Relaxed structures from a DFT study of the midpoint of the slip by 1/6[11-2] on (111) in a random fcc Cu0.917Zn0.083 alloy

They can include metastable forms and reference structures, such as a clean host or a free molecule. Learned potentials proposed many of the starting structures, and made any amorphous part.

The alloy (Cu66Zn6), relaxed in r2SCAN with the slip held at 50% of its length:
72
Lattice="7.6176 -4.398 0 0 8.7961 0 0.6348 0.3665 12.4905" pbc="T T T"
Cu 1.267 0.734 1.042
Cu 3.82 0.732 1.048
Cu 2.542 2.935 1.046
Cu 5.083 -1.474 1.061
Cu 7.61 -1.48 1.053
Cu 6.342 0.723 1.07
Cu 5.078 2.937 1.065
Cu 7.621 2.949 1.066
Zn 1.272 5.137 1.051
Cu 3.822 5.136 1.054
Cu 6.349 5.128 1.057
Cu 2.552 7.348 1.051
Cu 7.604 -2.939 3.126
Cu 3.82 -0.739 3.122
Cu 6.348 -0.739 3.129
Zn 2.54 1.464 3.121
Cu 5.092 1.467 3.126
Cu 7.609 1.47 3.139
Cu 1.253 3.664 3.128
Cu 3.82 3.678 3.117
Cu 6.347 3.665 3.13
Cu 2.546 5.88 3.127
Cu 5.082 5.865 3.127
Cu 1.262 8.054 3.125
Cu 6.349 -2.2 5.199
Cu 2.524 -0.019 5.191
Cu 5.085 -0.005 5.186
Cu 7.604 -0.002 5.201
Cu 1.254 2.186 5.212
Cu 3.821 2.201 5.195
Cu 6.345 2.2 5.201
Zn 2.538 4.402 5.204
Cu 5.091 4.404 5.199
Cu 7.61 4.393 5.199
Cu 1.256 6.601 5.202
Cu 3.816 6.607 5.201
Zn 3.784 0.715 7.246
Cu 5.084 -1.478 7.27
Cu 7.614 -1.466 7.275
Cu 1.246 0.726 7.271
Cu 6.355 0.729 7.265
Cu 2.528 2.932 7.283
Cu 5.08 2.946 7.266
Cu 7.61 2.931 7.266
Cu 1.262 5.129 7.278
Cu 3.816 5.134 7.283
Cu 6.347 5.138 7.267
Cu 2.525 7.309 7.272
Cu 7.614 -2.926 9.342
Cu 6.354 -0.743 9.348
Cu 7.636 1.463 9.331
Cu 1.271 3.663 9.343
Cu 3.803 3.672 9.345
Cu 6.353 3.687 9.33
Cu 2.539 5.858 9.341
Cu 5.079 5.865 9.347
Cu 1.269 8.064 9.336
Cu 3.799 -0.753 9.352
Cu 2.517 1.463 9.354
Zn 5.085 1.469 9.369
Cu 4.451 -1.833 11.477
Cu 6.984 -1.838 11.475
Cu 5.717 0.345 11.493
Cu 0.647 0.384 11.466
Cu 3.18 0.373 11.473
Cu 1.905 2.572 11.472
Cu 4.432 2.577 11.489
Zn 6.997 2.573 11.478
Cu 0.637 4.751 11.461
Cu 3.185 4.77 11.46
Cu 5.714 4.776 11.474
Cu 1.928 6.979 11.457

The alloy (Cu66Zn6), relaxed in r2SCAN with the slip held at 50% of its length:
72
Lattice="7.6176 -4.398 0 0 8.7961 0 -0.6348 0.3665 12.4922" pbc="T T T"
Cu 1.921 -1.11 1.184
Cu 4.445 -1.1 1.187
Cu 6.966 -1.081 1.177
Zn 0.651 1.124 1.229
Cu 3.198 1.098 1.192
Cu 5.716 1.102 1.193
Cu 1.928 3.308 1.177
Cu 4.45 3.295 1.189
Cu 6.981 3.291 1.197
Cu 0.639 5.506 1.174
Cu 3.18 5.496 1.181
Cu 5.702 5.502 1.192
Cu 5.711 4.027 3.249
Cu 4.441 -2.562 3.256
Cu 6.964 -2.56 3.268
Cu 3.178 -0.365 3.259
Cu 5.696 -0.359 3.264
Cu 1.926 1.83 3.284
Cu 4.448 1.836 3.264
Cu 6.981 1.838 3.263
Zn 0.634 4.033 3.258
Cu 3.191 4.034 3.257
Cu 1.918 6.236 3.255
Cu 0.647 8.415 3.266
Cu 3.177 -1.823 5.32
Cu 5.702 -1.814 5.334
Cu 1.916 0.365 5.339
Cu 4.438 0.374 5.334
Cu 6.973 0.369 5.345
Cu 3.174 2.566 5.334
Cu 5.71 2.554 5.328
Cu 1.906 4.761 5.332
Cu 4.442 4.763 5.316
Zn 6.986 4.76 5.332
Cu 0.647 6.945 5.332
Cu 0.636 2.567 5.351
Cu 5.719 -3.282 7.401
Cu 1.902 -1.094 7.405
Cu 4.446 -1.083 7.408
Cu 6.979 -1.094 7.411
Cu 0.64 1.099 7.42
Cu 3.168 1.098 7.407
Cu 5.708 1.098 7.407
Cu 1.894 3.285 7.411
Cu 4.435 3.279 7.386
Cu 6.99 3.282 7.399
Cu 0.624 5.491 7.409
Zn 3.174 5.499 7.406
Zn 5.686 4.016 9.447
Cu 6.985 -2.551 9.472
Cu 4.438 -2.549 9.491
Cu 0.646 -0.373 9.469
Cu 3.173 -0.369 9.478
Cu 5.711 -0.364 9.479
Cu 1.903 1.829 9.481
Cu 4.429 1.813 9.478
Cu 6.983 1.818 9.476
Cu 0.63 4.032 9.478
Cu 3.151 4.019 9.489
Cu 1.897 6.231 9.486
Cu 1.926 0.366 11.545
Cu 6.983 0.366 11.546
Cu 0.641 2.578 11.543
Cu 1.899 4.769 11.548
Cu 0.641 6.952 11.546
Zn 6.993 -4.039 11.551
Cu 3.169 -1.829 11.555
Cu 5.703 -1.82 11.551
Cu 4.446 0.365 11.556
Cu 3.175 2.565 11.556
Cu 5.707 2.55 11.558
Cu 4.421 4.77 11.561

The alloy (Cu66Zn6), relaxed in r2SCAN with the slip held at 50% of its length:
72
Lattice="7.6176 -4.398 0 0 8.7961 0 0 -0.733 12.4918" pbc="T T T"
Cu 6.337 -3.66 1.126
Cu 2.552 -1.48 1.117
Cu 5.078 -1.464 1.114
Cu 7.607 -1.448 1.102
Cu 3.828 0.736 1.121
Cu 6.347 0.732 1.116
Cu 5.083 2.934 1.111
Cu 2.561 2.956 1.099
Cu 1.272 5.133 1.11
Cu 3.814 5.139 1.115
Cu 0 7.312 1.127
Zn 1.298 0.743 1.152
Cu 3.817 -1.465 3.246
Cu 6.337 -1.458 3.243
Cu 5.083 0.734 3.248
Cu 7.615 0.749 3.24
Zn 1.269 2.939 3.245
Cu 3.821 2.932 3.24
Cu 6.34 2.925 3.231
Cu 2.551 5.143 3.238
Cu 5.075 5.134 3.244
Cu 1.282 7.325 3.242
Cu 7.6 -3.669 3.256
Cu 2.562 0.718 3.276
Cu 6.337 -2.913 5.32
Cu 2.552 -0.738 5.327
Cu 5.074 -0.725 5.32
Cu 7.608 -0.728 5.328
Cu 1.271 1.468 5.335
Cu 3.809 1.466 5.321
Cu 6.343 1.454 5.313
Cu 2.541 3.663 5.317
Cu 5.076 3.663 5.302
Cu 1.28 5.848 5.314
Cu 3.812 5.873 5.308
Zn 0.002 8.056 5.316
Cu 5.081 -2.182 7.391
Cu 7.616 -2.193 7.394
Cu 1.274 -0.001 7.401
Cu 3.804 -0.002 7.393
Cu 6.344 -0.002 7.391
Cu 2.528 2.186 7.395
Cu 5.07 2.179 7.37
Cu 1.258 4.392 7.392
Zn 3.808 4.399 7.392
Cu 6.354 4.415 7.384
Cu 0.007 6.58 7.383
Cu 2.535 6.601 7.39
Zn 6.322 2.916 9.429
Cu 3.807 -1.47 9.463
Cu 6.348 -1.464 9.463
Cu 0.003 0.748 9.456
Cu 2.536 0.728 9.465
Cu 5.065 0.712 9.462
Cu 1.266 2.934 9.465
Cu 3.785 2.919 9.473
Cu 0.002 5.117 9.464
Cu 2.531 5.133 9.475
Cu 5.073 5.147 9.474
Cu 1.279 7.324 9.457
Cu 6.341 -2.919 11.534
Cu 2.558 -0.737 11.531
Cu 5.081 -0.738 11.535
Cu 6.341 1.448 11.54
Cu 1.278 1.484 11.527
Cu 3.812 1.461 11.534
Cu 0 3.667 11.531
Cu 2.538 3.671 11.534
Cu 5.059 3.668 11.541
Zn 7.616 3.666 11.538
Cu 1.274 5.855 11.538
Cu 3.808 5.865 11.537

The alloy (Cu66Zn6), relaxed in r2SCAN with the slip held at 50% of its length:
72
Lattice="7.6176 -4.398 0 0 8.7961 0 0.6348 0.3665 12.4914" pbc="T T T"
Cu 5.076 -1.464 1.097
Cu 7.607 -1.454 1.092
Zn 1.299 0.749 1.139
Cu 3.834 0.736 1.103
Cu 6.351 0.731 1.099
Cu 2.562 2.947 1.094
Cu 5.086 2.933 1.098
Cu 7.617 2.919 1.107
Cu 1.272 5.137 1.091
Cu 3.808 5.135 1.099
Cu 6.332 5.136 1.106
Cu 2.551 7.323 1.097
Cu 7.591 -2.934 3.177
Cu 3.807 -0.727 3.171
Cu 6.327 -0.73 3.17
Cu 2.569 1.472 3.203
Cu 5.089 1.47 3.172
Cu 7.616 1.465 3.174
Zn 1.272 3.666 3.184
Cu 3.835 3.673 3.169
Cu 6.35 3.66 3.164
Cu 2.551 5.874 3.167
Cu 5.071 5.87 3.165
Cu 1.273 8.043 3.176
Cu 4.449 -1.824 5.287
Cu 6.974 -1.815 5.304
Zn 0.641 0.365 5.299
Cu 3.19 0.36 5.315
Cu 5.712 0.373 5.303
Cu 1.909 2.572 5.331
Cu 4.435 2.559 5.295
Cu 6.975 2.554 5.294
Cu 0.629 4.774 5.322
Cu 3.169 4.759 5.293
Cu 5.706 4.761 5.276
Cu 1.916 6.949 5.303
Cu 5.703 3.278 7.349
Cu 6.987 -3.284 7.366
Cu 3.173 -1.095 7.377
Cu 5.716 -1.082 7.377
Cu 1.909 1.098 7.388
Cu 4.439 1.097 7.378
Cu 6.977 1.099 7.378
Cu 0.632 3.305 7.384
Cu 3.165 3.286 7.381
Cu 1.895 5.492 7.38
Zn 4.441 5.497 7.37
Cu 0.642 7.679 7.366
Cu 1.913 -0.373 9.439
Cu 4.442 -0.37 9.448
Cu 6.982 -0.364 9.449
Cu 0.637 1.847 9.439
Cu 3.171 1.828 9.45
Cu 5.699 1.813 9.445
Cu 1.901 4.033 9.449
Zn 6.956 4.015 9.41
Cu 0.636 6.215 9.447
Cu 5.708 -2.55 9.457
Cu 4.422 4.02 9.457
Cu 3.167 6.232 9.459
Cu 4.443 -1.833 11.522
Cu 6.976 -1.819 11.52
Zn 0.634 0.369 11.521
Cu 3.193 0.364 11.515
Cu 5.715 0.363 11.52
Cu 6.976 2.548 11.524
Cu 1.912 2.583 11.515
Cu 4.446 2.562 11.521
Cu 0.635 4.765 11.518
Cu 3.172 4.768 11.521
Cu 5.694 4.767 11.527
Cu 1.909 6.955 11.52

The alloy (Cu66Zn6), relaxed in r2SCAN with the slip held at 50% of its length:
72
Lattice="7.6176 -4.398 0 0 8.7961 0 -0.6348 0.3665 12.4916" pbc="T T T"
Cu 5.077 -1.465 1.084
Zn 1.297 0.747 1.121
Cu 3.834 0.735 1.084
Cu 6.353 0.732 1.084
Cu -0.011 2.943 1.073
Cu 2.561 2.946 1.074
Cu 5.085 2.933 1.085
Cu 1.272 5.139 1.075
Cu 3.809 5.135 1.085
Cu 6.334 5.136 1.095
Cu -0.001 7.319 1.096
Cu 2.55 7.322 1.085
Cu 5.075 -2.927 3.153
Cu 3.812 -0.73 3.153
Cu 6.333 -0.727 3.153
Cu -0.015 1.469 3.165
Cu 2.562 1.464 3.176
Cu 5.085 1.468 3.152
Zn 1.269 3.667 3.157
Cu 3.826 3.667 3.152
Cu 6.346 3.662 3.151
Cu -0.004 5.87 3.16
Cu 2.549 5.871 3.155
Cu 1.28 8.048 3.167
Cu 3.814 -2.192 5.216
Cu 6.337 -2.177 5.227
Zn 0.001 0 5.239
Cu 2.554 -0.004 5.234
Cu 5.075 0.007 5.224
Cu 1.274 2.198 5.248
Cu 3.813 2.193 5.225
Cu 6.338 2.192 5.228
Cu -0.011 4.403 5.243
Cu 2.547 4.387 5.229
Cu 5.071 4.4 5.218
Cu 1.275 6.58 5.236
Cu 5.724 -3.289 7.345
Cu 4.433 3.279 7.336
Cu 1.902 -1.092 7.364
Cu 4.449 -1.087 7.354
Cu 6.981 -1.096 7.361
Cu 0.636 1.104 7.377
Cu 3.169 1.098 7.358
Cu 5.71 1.095 7.357
Cu 1.894 3.289 7.367
Cu 6.987 3.28 7.357
Cu 0.622 5.493 7.368
Zn 3.171 5.501 7.357
Cu 4.44 -2.551 9.441
Cu 6.984 -2.549 9.425
Cu 0.643 -0.371 9.427
Cu 3.175 -0.37 9.432
Cu 5.712 -0.365 9.432
Cu 1.903 1.827 9.435
Cu 4.431 1.812 9.43
Cu 6.983 1.817 9.435
Cu 0.629 4.032 9.434
Cu 3.151 4.021 9.443
Zn 5.686 4.016 9.396
Cu 1.896 6.233 9.445
Zn 6.981 -4.029 11.505
Cu 3.173 -1.832 11.506
Cu 5.705 -1.819 11.504
Cu 1.924 0.363 11.498
Cu 4.447 0.362 11.503
Cu 6.983 0.367 11.502
Cu 5.707 2.549 11.509
Cu 0.644 2.582 11.497
Cu 3.178 2.561 11.503
Cu 1.901 4.769 11.503
Cu 4.424 4.767 11.512
Cu 0.638 6.956 11.505

The alloy (Cu66Zn6), relaxed in r2SCAN with the slip held at 50% of its length:
72
Lattice="7.6176 -4.398 0 0 8.7961 0 0 -0.733 12.4919" pbc="T T T"
Cu 6.333 -3.66 1.076
Cu 2.552 -1.473 1.071
Cu 5.077 -1.465 1.07
Cu 7.607 -1.454 1.058
Zn 1.296 0.747 1.102
Cu 3.833 0.736 1.071
Cu 6.351 0.731 1.069
Cu 2.561 2.946 1.058
Cu 5.084 2.931 1.066
Cu 7.617 2.921 1.077
Cu 1.274 5.139 1.058
Cu 3.811 5.135 1.069
Cu 5.075 -2.926 3.14
Cu 7.6 -2.929 3.149
Cu 1.28 -0.748 3.149
Cu 3.813 -0.729 3.141
Cu 6.333 -0.728 3.143
Cu 5.083 1.469 3.14
Cu 7.614 1.471 3.141
Zn 1.27 3.667 3.142
Cu 3.826 3.667 3.137
Cu 6.346 3.661 3.131
Cu 2.552 5.87 3.14
Cu 2.56 1.464 3.163
Cu 3.812 -2.187 5.204
Cu 6.338 -2.183 5.219
Zn 0.002 -0.003 5.217
Cu 2.551 -0.001 5.218
Cu 5.075 0.008 5.214
Cu 7.608 0.001 5.228
Cu 1.271 2.201 5.231
Cu 3.809 2.198 5.211
Cu 6.344 2.187 5.205
Cu 2.543 4.395 5.216
Cu 5.075 4.4 5.197
Cu 1.28 6.577 5.212
Cu 6.349 -3.658 7.296
Cu 2.536 -1.456 7.282
Cu 7.615 -1.469 7.297
Cu 5.082 -1.447 7.289
Cu 1.275 0.732 7.301
Cu 3.806 0.732 7.286
Cu 6.345 0.731 7.289
Cu 2.529 2.916 7.289
Cu 5.067 2.92 7.255
Cu 1.26 5.121 7.293
Zn 3.806 5.137 7.294
Cu 0.009 7.316 7.274
Cu 3.805 -1.471 9.417
Cu 6.346 -1.463 9.419
Cu 2.537 0.731 9.415
Cu 5.063 0.708 9.417
Cu 0.003 0.754 9.411
Cu 1.267 2.936 9.416
Cu 3.791 2.925 9.417
Zn 6.321 2.912 9.373
Cu 0.001 5.117 9.419
Cu 2.53 5.128 9.433
Cu 5.074 5.141 9.437
Cu 1.278 7.328 9.403
Cu 6.34 -2.918 11.491
Cu 2.558 -0.735 11.484
Cu 5.08 -0.738 11.491
Cu 6.341 1.447 11.494
Cu 1.278 1.484 11.481
Cu 3.811 1.462 11.486
Cu 0.001 3.667 11.487
Cu 2.538 3.668 11.489
Cu 5.059 3.665 11.496
Zn 7.615 3.667 11.484
Cu 1.275 5.858 11.491
Cu 3.807 5.864 11.496

The alloy (Cu66Zn6), relaxed in r2SCAN with the slip held at 50% of its length:
72
Lattice="7.6176 -4.398 0 0 8.7961 0 0.6348 0.3665 12.4905" pbc="T T T"
Cu 7.606 -1.454 1.04
Cu 2.56 2.946 1.045
Cu 1.271 5.141 1.045
Cu 5.078 -1.466 1.056
Zn 1.294 0.747 1.079
Cu 3.834 0.735 1.058
Cu 6.352 0.731 1.058
Cu 5.083 2.931 1.058
Cu 7.62 2.923 1.059
Cu 3.809 5.135 1.058
Cu 6.335 5.136 1.058
Cu 2.553 7.322 1.056
Cu 7.602 -2.929 3.129
Cu 3.813 -0.73 3.126
Cu 6.332 -0.728 3.126
Cu 2.56 1.464 3.145
Cu 5.083 1.469 3.128
Cu 7.613 1.474 3.127
Zn 1.269 3.667 3.125
Cu 3.825 3.667 3.124
Cu 6.347 3.661 3.113
Cu 2.55 5.871 3.125
Cu 5.076 5.867 3.123
Cu 1.281 8.05 3.131
Cu 6.339 -2.183 5.199
Cu 2.552 -0.001 5.204
Cu 5.074 0.006 5.199
Cu 7.607 0.004 5.209
Cu 1.273 2.201 5.215
Cu 3.81 2.199 5.202
Cu 6.342 2.188 5.196
Cu 2.541 4.395 5.201
Cu 5.075 4.396 5.185
Zn 7.62 4.394 5.2
Cu 1.279 6.581 5.199
Cu 3.812 6.606 5.187
Cu 5.081 -1.451 7.27
Cu 7.615 -1.459 7.268
Cu 1.275 0.732 7.281
Cu 3.805 0.73 7.272
Cu 6.341 0.732 7.271
Cu 2.53 2.919 7.276
Cu 5.073 2.915 7.262
Cu 7.621 2.915 7.268
Cu 1.256 5.126 7.273
Zn 3.808 5.132 7.275
Cu 6.352 5.144 7.27
Cu 2.537 7.335 7.266
Cu 7.619 -2.911 9.323
Cu 3.806 -0.74 9.343
Cu 6.345 -0.729 9.339
Cu 5.063 1.446 9.346
Cu 2.538 1.461 9.343
Cu 7.615 1.451 9.346
Cu 1.262 3.666 9.342
Zn 6.334 3.656 9.344
Cu 1.281 8.05 9.325
Cu 3.785 3.652 9.359
Cu 2.528 5.862 9.352
Cu 5.076 5.88 9.362
Zn 0.625 0.364 11.445
Cu 4.442 -1.829 11.479
Cu 6.972 -1.824 11.464
Cu 3.196 0.366 11.467
Cu 5.719 0.362 11.474
Cu 6.98 2.545 11.488
Cu 1.913 2.585 11.461
Cu 4.446 2.56 11.475
Cu 0.638 4.766 11.469
Cu 3.173 4.771 11.475
Cu 5.69 4.766 11.491
Cu 1.911 6.96 11.471
